Relaxed structures: amorphous As27Ge18Si10Te45

A learned potential made each cell by melting and quenching, and set its density. DFT then relaxed only the atoms.

A cell of the glass (As22Ge14Si8Te36), relaxed in r2SCAN-D3:
80
Lattice="13.6185 0 0 0 13.6185 0 0 0 13.6185" pbc="T T T"
As 12.063 3.991 0.316
As 7.482 6.677 0.323
Te 0.662 7.633 0.394
Si 0.292 10.155 0.424
Te 1.009 3.694 0.91
As 2.235 11.416 0.986
Te 10.703 13.325 1.043
Te 0.823 13.577 1.427
As 4.278 4.669 1.596
As 3.571 8.514 1.701
Ge 8.896 2.438 1.873
Te 5.812 9.932 1.959
Te 12.085 10.361 2.205
As 11.414 2.696 2.305
Te 10.473 6.92 2.286
Te 8.497 13.594 2.609
Te 6.462 3.382 2.753
Ge 13.119 7.82 2.885
Te 3.509 6.414 3.316
Te 2.243 10.141 3.369
Ge 11.167 4.747 3.584
Te 3.762 0.455 3.907
Te 8.934 10.286 3.872
Ge 1.291 13.013 4.025
Te 7.032 7.103 4.316
Ge 1.535 3.488 4.351
Ge 9.641 7.848 4.771
Si 7.31 4.648 4.884
Te 13.299 5.416 4.879
Te 13.476 1.43 5.215
Te 9.644 4.11 5.586
As 6.839 0.771 6.033
Si 4.796 13.165 5.978
Te 5.68 10.742 6.119
Te 10.074 11.352 6.138
As 5.934 4.203 6.761
Ge 5.689 6.876 6.822
Te 0.607 11.155 6.774
Te 2.437 4.13 6.871
Ge 7.758 12.216 6.899
Te 2.395 7.591 7.004
Ge 1.723 1.617 7.23
As 3.294 13.169 7.867
Te 11.597 7.581 7.967
Te 7.837 7.839 8.126
Te 12.018 2.792 8.244
Ge 2.288 9.843 8.337
Ge 6.973 1.32 8.417
Te 7.785 3.795 8.586
As 0.445 6.978 8.746
Te 12.738 12.392 8.715
As 4.309 11.1 9.103
Te 4.443 1.458 9.315
Si 0.578 2.226 9.356
Te 8.14 12.825 9.418
As 10.666 9.045 9.892
As 4.736 6.081 10.001
Si 6.685 7.414 10.339
As 1.113 8.858 10.254
Ge 12.759 10.276 10.285
Te 11.014 4.121 10.425
Te 1.777 4.219 10.455
Te 2.812 11.948 11.186
As 0.211 0.966 11.429
As 5.859 4.421 11.523
As 4.81 13.567 11.53
As 7.981 5.88 11.65
As 5.567 9.125 11.566
As 3.889 7.343 12.043
Ge 11.854 2.32 12.116
Te 10.883 7.544 12.094
As 10.002 0.666 12.254
Si 1.726 2.563 12.362
As 12.527 11.322 12.468
Te 8.133 2.289 12.956
Te 8.495 10.813 13.028
Te 3.958 1.663 13.287
Si 5.312 5.878 13.361
Ge 10.843 9.816 13.408
Si 6.867 8.934 13.522

A cell of the glass (As22Ge15Si8Te37), relaxed in r2SCAN-D3:
82
Lattice="13.7334 0 0 0 13.7334 0 0 0 13.7334" pbc="T T T"
As 9.228 2.716 0.5
Te 3.913 11.79 0.501
Te 7.466 8.963 0.825
Ge 12.253 9.128 1.042
As 11.976 6.707 1.058
Ge 7.744 1.043 1.775
Te 2.09 5.153 2.123
Te 0.73 9.117 2.44
Te 5.834 3.188 2.461
As 12.678 3.756 2.45
Ge 10.24 3.3 2.647
Te 10.815 10.732 2.602
As 3.922 1.428 2.949
Te 6.76 11.414 2.89
As 9.157 5.482 3.117
As 0.123 1.717 3.248
Si 2.185 3.021 3.499
As 11.216 6.827 3.481
Te 4.792 7.809 3.637
Te 9.453 1.196 3.927
Ge 12.999 10.616 3.984
As 1.232 6.053 4.429
As 12.65 5.069 4.509
Si 6.462 9.524 4.487
Te 1.464 12.306 4.487
As 8.522 8.406 4.947
Ge 6.377 3.554 4.976
Si 8.293 4.987 5.257
Ge 7.357 12.657 5.264
Te 4.163 0.933 5.683
Te 12.956 1.601 5.721
As 2.115 4.006 5.655
Si 4.406 4.563 5.916
Si 5.041 6.791 5.889
Te 9.933 11.996 5.853
Te 2.155 10.054 5.995
As 6.672 1.505 6.278
Ge 13.204 10.139 6.422
As 7.41 6.823 6.483
Te 9.996 3.661 6.606
Te 5.975 10.704 6.665
As 0.982 13.694 6.733
As 9.113 9.794 6.937
Te 11.554 8.375 7.287
Te 3.732 7.857 7.802
Te 13.098 12.123 8.092
Si 4.748 4.018 8.163
As 6.858 2.988 8.319
Ge 10.35 4.969 8.82
Te 12.986 5.56 9.138
Te 3.224 2.224 9.202
Te 8.904 7.073 9.292
Te 6.385 12.869 9.488
Te 5.003 6.086 9.595
Te 9.94 1.045 9.72
Si 5.621 1.545 9.708
Te 2.672 12.751 10.429
Ge 10.015 3.423 10.721
As 13.707 3.475 10.737
As 13.684 9.169 10.674
Te 6.019 9.593 10.938
Ge 7.969 0.289 11.209
Ge 10.417 7.716 11.316
Te 7.641 4.285 11.396
As 12.768 6.997 11.371
Te 10.11 10.284 11.42
Te 1.591 5.185 11.891
As 6.347 2.027 11.95
Ge 4.02 4.098 12.042
Te 2.152 8.879 12.072
Ge 4.232 0.165 12.422
As 11.816 3.691 12.421
As 6.649 7.509 12.436
Si 2.141 11.379 12.407
Ge 12.463 10.197 12.553
Ge 6.372 10.886 13.187
Te 13.7 12.346 13.32
Te 8.474 12.601 13.319
Te 11.326 1.312 13.506
Te 9.669 6.489 13.527
Te 2.797 2.032 13.633
Te 4.606 6.385 13.635

A cell of the glass (As22Ge15Si8Te37), relaxed in r2SCAN-D3:
82
Lattice="13.7334 0 0 0 13.7334 0 0 0 13.7334" pbc="T T T"
Si 0.71 6.181 0.165
Te 5.71 11.179 0.274
Ge 7.418 13.554 0.442
Te 4.764 0.463 0.571
Te 1.228 0.134 0.836
Te 8.615 2.396 0.905
As 12.743 7.589 1.057
As 1.387 4.138 1.252
As 2.957 9.382 1.339
Te 9.626 9.81 1.321
Ge 12.742 1.02 1.602
Ge 0.473 9.547 1.554
Te 12.707 3.698 2.138
As 4.471 5.881 2.069
Ge 7.796 8.069 2.107
Ge 6.028 11.318 2.825
Si 3.527 7.846 3.103
Ge 2.531 4.95 3.245
Te 8.535 5.776 3.197
Te 7.764 13.198 3.182
Ge 6.091 5.073 3.722
Te 13.498 10.88 3.659
Te 3.572 11.878 3.674
Te 5.634 2.505 3.762
Te 11.666 0.145 3.871
As 7.042 9.425 4.031
Ge 10.834 10.351 4.01
As 10.227 2.374 4.277
Te 1.438 7.057 4.303
As 11.858 4.164 4.72
Te 3.122 2.961 4.837
Si 5.068 8.357 4.807
Te 11.228 7.894 4.954
Te 0.587 13.676 5.968
Te 5.935 6.28 6.061
Ge 4.083 11.642 6.208
As 13.373 3.203 6.38
Te 6.416 12.715 6.642
Te 9.518 2.412 6.764
Te 10.494 12.185 6.874
Te 9.411 8.387 6.962
Te 4.078 9.159 6.972
Te 0.747 5.374 7.539
As 13.404 9.474 7.523
Ge 3.846 5.066 7.564
Te 5.513 2.929 7.747
As 2.42 12.679 7.74
Si 12.427 13.65 7.661
As 11.798 2.238 8.022
Ge 11.026 10.006 8.267
Si 0.963 11.072 8.769
Te 0.139 7.563 9.248
Ge 6.155 12.051 9.209
Te 10.589 5.867 9.635
Te 7.256 9.693 9.713
Te 13.221 12.787 9.94
Te 1.985 2.497 10.005
As 3.819 12.502 9.994
Si 5.474 3.751 10.127
Te 4.412 6.029 10.098
As 8.059 6.103 10.321
Te 2.755 10.115 10.282
Ge 9.668 10.467 10.419
As 9.739 12.958 10.611
Te 7.197 13.711 10.906
As 7.642 3.742 11.132
As 4.304 1.978 11.169
As 11.86 2.437 11.518
Si 11.558 4.82 11.724
As 0.142 5.355 11.698
As 0.535 2.915 12.149
Si 8.76 7.101 12.372
As 12.601 8.527 12.46
Ge 10.188 9.069 12.473
Te 13.659 10.907 13.124
Te 10.361 12.692 13.118
Te 2.724 7.539 13.198
As 4.427 3.028 13.398
As 6.695 4 13.433
Te 6.568 7.558 13.535
Ge 10.939 1.443 13.631
Te 10.158 5.478 13.729

A cell of the glass (As22Ge14Si8Te36), relaxed in r2SCAN-D3:
80
Lattice="13.6185 0 0 0 13.6185 0 0 0 13.6185" pbc="T T T"
Te 9.514 0.574 0.07
Te 3.021 2.821 0.363
Te 8.484 4.665 0.407
Te 12.153 6.779 0.744
Te 1.692 12.315 0.655
As 5.269 6.533 0.763
Si 7.582 6.896 1.165
As 4.542 8.824 1.368
Te 11.61 10.742 1.677
As 13.451 4.799 1.906
As 11.41 3.386 1.972
Si 9.309 9.684 1.951
As 2.064 8.763 2.067
Ge 8.682 0.158 2.506
Ge 4.874 0.362 2.478
Te 12.661 1.13 2.487
Te 2.518 1.549 2.808
Te 4.806 4.889 2.791
Si 2.246 11.061 2.778
Te 7.662 11.398 2.813
Te 6.877 1.923 3.207
Te 8.48 7.683 3.392
Ge 10.684 0.38 3.973
Te 4.334 11.8 3.986
Ge 12.153 10.535 4.228
Te 10.583 4.412 4.274
Si 0.831 7.945 4.335
As 12.06 7.999 4.362
Si 0.831 11.17 4.596
Te 1.839 5.718 4.767
Te 6.431 5.469 4.852
Ge 10.436 2.17 5.618
As 10.827 12.121 5.6
Te 1.269 13.392 5.628
As 3.832 8.757 5.875
As 1.446 9.381 6.076
Te 7.914 9.903 6.148
Te 8.087 1.557 6.636
Te 3.559 2.557 6.556
As 13.575 3.58 6.59
As 3.484 6.441 6.759
Si 12.642 13.293 6.799
Ge 11.901 7.71 6.903
As 6.181 11.641 6.928
Te 9.477 6.481 7.21
As 11.993 1.902 7.567
Ge 11.392 10.117 7.655
Ge 13.273 5.818 7.811
Ge 4.689 9.944 7.893
Si 1.665 2.995 8.162
Si 8.446 8.545 8.198
As 5.193 1.718 8.414
As 6.42 3.863 8.44
Ge 9.372 13.519 8.415
As 1.786 6.774 8.557
Te 13.094 11.792 8.792
Te 6.86 12.68 9.256
Te 3.13 11.258 9.477
Te 6.222 8.401 9.558
Te 0.947 1.184 9.682
As 2.202 4.689 9.78
Te 10.034 9.56 9.829
Te 4.773 5.312 9.944
Te 12.283 5.399 10.262
Te 9.686 1.731 10.371
Ge 7.569 3.283 10.536
Te 3.936 1.678 10.79
As 7.077 10.573 10.878
Te 8.582 5.543 11.417
Ge 4.706 10.968 11.605
Te 13.408 9.451 11.661
Ge 13.448 6.888 12.08
As 7.289 0.236 12.273
As 6.108 2.383 12.291
As 3.796 8.895 12.616
Te 2.131 6.027 12.971
Te 8.49 8.753 13.331
As 0.667 3.875 13.377
Ge 1.654 9.835 13.402
Te 5.289 12.659 13.602

A cell of the glass (As22Ge15Si8Te37), relaxed in r2SCAN-D3:
82
Lattice="13.7334 0 0 0 13.7334 0 0 0 13.7334" pbc="T T T"
Te 13.397 0.045 0.067
Te 9.456 0.862 0.072
Ge 4.69 4.288 0.114
Si 10.548 6.589 0.126
As 10.079 4.265 0.421
Te 2.642 7.659 0.403
Te 2.442 2.924 0.51
As 3.765 10.744 1.424
Te 3.501 13.358 1.445
Ge 13.435 7.542 1.512
Te 7.642 8.708 1.594
Te 13.55 10.23 1.629
As 9.462 10.594 1.608
Te 5.141 5.909 2.127
Ge 13.529 0.839 2.527
Te 10.722 7.546 2.474
Te 7.599 12.394 2.46
Te 13.236 3.458 2.734
Ge 1.949 10.259 3.067
Ge 2.062 0.162 3.515
Te 10.039 1.906 3.752
As 6.084 2.189 4.144
As 2.551 8.104 4.136
Te 11.457 12.271 4.135
Ge 6.029 4.66 4.226
As 4.82 9.016 4.151
Ge 2.271 2.454 4.644
Te 8.342 5.751 4.612
Ge 8.892 12.193 4.699
As 4.533 11.5 4.856
As 2.049 11.843 4.906
Ge 12.167 2.804 5.079
Te 12.453 8.09 5.33
Si 8.153 2.037 5.393
Te 8.787 9.803 5.744
Si 11.26 10.264 5.655
Te 4.442 1.691 6.143
Te 4.554 5.449 6.211
As 5.669 7.88 6.182
Te 0.324 1.394 6.25
As 1.873 8.745 6.454
Ge 8.692 4.093 6.557
Te 8.017 13.626 6.654
Te 11.243 4.509 6.851
Te 1.129 6.277 7.371
Te 4.786 11.246 7.44
As 4.022 8.797 7.719
Te 12.224 11.282 7.808
Ge 12.867 8.424 8.061
Te 7.745 4.802 8.867
Ge 12.74 3.024 9.118
Te 10.512 7.867 9.221
As 10.333 10.468 9.534
Si 1.91 6.828 9.727
Te 1.777 3.202 9.816
Te 1.127 9.221 9.925
Te 4.419 6.539 10.045
Te 8.126 13.173 10.012
Te 12.073 0.61 10.166
As 9.301 3.173 10.262
As 11.317 4.568 10.631
As 4.957 12.651 10.961
Te 5.434 1.916 11.107
Te 4.058 9.973 11.147
As 1.062 5.263 11.362
Te 2.347 13.138 11.475
As 8.226 9.412 11.613
Te 11.689 11.081 11.805
Ge 2.868 1.923 11.851
Te 6.955 6.076 12.178
Ge 3.347 5.778 12.295
Si 8.273 12.836 12.406
Si 11.615 1.344 12.525
Ge 8.321 3.855 12.481
Te 12.6 7.375 12.677
As 12.051 3.679 12.796
Si 9.451 10.938 12.926
As 6.18 9.868 12.991
Si 8.584 7.67 13.144
As 2.229 10.143 13.235
As 6.076 12.362 13.229
As 6.422 2.503 13.442

A cell of the glass (As22Ge15Si8Te36), relaxed in r2SCAN-D3:
81
Lattice="13.6662 0 0 0 13.6662 0 0 0 13.6662" pbc="T T T"
As 13.635 8.759 0.409
Te 11.8 4.159 0.577
Si 7.197 8.588 0.576
Si 4.021 0.553 0.727
Ge 9.818 0.569 1.018
Te 11.518 12.218 0.99
Ge 5.838 4.432 1.167
Te 8.542 10.659 1.229
Te 8.268 6.394 1.298
Te 13.362 0.572 1.608
Te 3.275 2.807 1.663
Te 0.804 6.721 1.847
Te 5.025 8.727 1.9
As 7.631 0.268 2.168
As 11.284 2.186 2.205
Te 3.551 12.481 2.424
Te 7.694 2.938 2.474
As 11.448 8.982 3.267
Ge 12.608 6.893 3.747
Ge 8.617 10.654 3.843
Te 10.713 5.042 3.971
Te 3.67 5.342 4.262
Ge 5.459 9.53 4.385
Ge 2.834 0.575 4.5
Te 10.393 12.454 4.456
As 9.417 8.429 4.593
Te 0.333 13.211 4.707
As 6.627 11.693 4.83
Te 3.009 9.318 5.272
As 12.672 9.761 5.318
Ge 5.903 4.773 5.645
Te 6.352 1.61 5.907
As 0.03 7.471 5.919
Ge 1.752 5.351 6.005
Te 6.502 7.789 6.124
As 1.912 2.868 6.349
Te 11.315 2.172 6.447
Si 10.582 4.698 6.442
Si 10.632 9.438 6.393
As 3.581 12.841 6.575
As 10.015 11.665 6.957
Ge 1.183 12.487 7.114
As 7.531 11.354 7.156
Si 4.31 8.551 7.336
Ge 12.24 6.155 7.448
As 8.429 4.712 7.486
Ge 7.645 0.134 7.73
Si 4.599 0.984 7.688
Ge 13.598 2.707 7.85
As 5.033 4.61 8.083
Te 3.114 6.404 8.252
Te 0.449 10.076 8.336
As 3.305 2.856 8.36
Ge 9.866 1.194 8.51
Ge 8.149 7.055 8.559
Te 10.82 8.074 8.606
As 4.497 10.501 8.604
Te 0.321 0.395 9.183
Te 13.26 4.787 9.448
Te 9.206 3.492 9.637
Te 6.002 0.439 9.74
Si 11.515 0.101 10.037
Si 13.139 10.176 10.69
Te 10.85 11.374 10.658
Te 7.196 6.482 11.037
Te 4.825 10.009 11.111
As 3.84 4.556 11.639
As 13.098 7.936 11.728
As 2.788 8.312 11.722
Te 11.915 1.843 11.83
As 7.278 8.985 11.825
Te 2.909 0.859 12.124
Te 0.969 11.597 12.166
Te 9.162 1.364 12.3
Te 6.041 3.422 12.374
Te 10.661 7.832 12.702
Ge 9.572 5.304 12.78
As 2.168 3.239 12.933
Te 3.788 6.543 13.359
As 2.159 9.773 13.615
Te 6.362 13.663 13.575
